Trigonal Bi3InS6 from first principles

This crystal was modelled from Bi3InS6 (R3m; itself a constructed crystal) by rearranging the In and Bi atoms into a pattern of space group R-3m.

r2SCAN+D3(BJ): meta-GGA DFT (VASP), gave the structure
HSE06+D3(BJ): hybrid DFT (VASP), at the r2SCAN+D3(BJ) geometry
rev-vdW-DF2: plane-wave DFT (VASP), relaxed for itself

Computing times, on virtual CPUs of a shared Intel Xeon server
Method | k-points | One run
r2SCAN+D3(BJ) (VASP) | 6×6×6 | 4.2 min on 16 CPUs
rev-vdW-DF2 (VASP) | 6×6×6 | 2.7 min on 16 CPUs
HSE06+D3(BJ) (VASP) | 3×3×3 | 22 min on 16 CPUs
One run is the wall time to compute the 20-atom cell from scratch, at fixed geometry with those k-points, plus any analysis of its bands, orbitals and charges, which differs between methods.

Spin-orbit coupling is left out of the properties listed below, though the crystal holds Bi. The formation energy's elemental references include the S8 molecule.

data_Bi3InS6
_symmetry_space_group_name_H-M 'R-3m'
_symmetry_Int_Tables_number 166
_cell_length_a 3.958
_cell_length_b 3.958
_cell_length_c 111.083
_cell_angle_alpha 90
_cell_angle_beta 90
_cell_angle_gamma 120
loop_
_atom_site_label
_atom_site_fract_x
_atom_site_fract_y
_atom_site_fract_z
S1 0 0 0.1798
S2 0 0 0.3208
S3 0 0 0.128
S4 0 0 0.376
S5 0 0 0.4312
S6 0 0 0.0728
In1 0 0 0.4766
Bi1 0 0 0.0257
Bi2 0 0 0.2223
Bi3 0 0 0.2737

Band gap (eV): r2SCAN+D3(BJ) gives 1.11, HSE06+D3(BJ) gives 1.41, rev-vdW-DF2 gives 0.67
Formation energy (eV/atom): r2SCAN+D3(BJ) gives −0.548, rev-vdW-DF2 gives −0.510
Volume per atom (Å³): r2SCAN+D3(BJ) gives 25.11, rev-vdW-DF2 gives 25.16
Harmonic-mean electron mass (m_e): r2SCAN+D3(BJ) gives 0.245, rev-vdW-DF2 gives 0.194

In r2SCAN+D3(BJ) the gap is direct in this ordered cell; the valence edge is mainly S p; the conduction edge is mainly Bi p.

At 0 K, the machine-learned potential PET-OMat-S+D3(BJ) finds no imaginary vibration in a supercell of 80 atoms.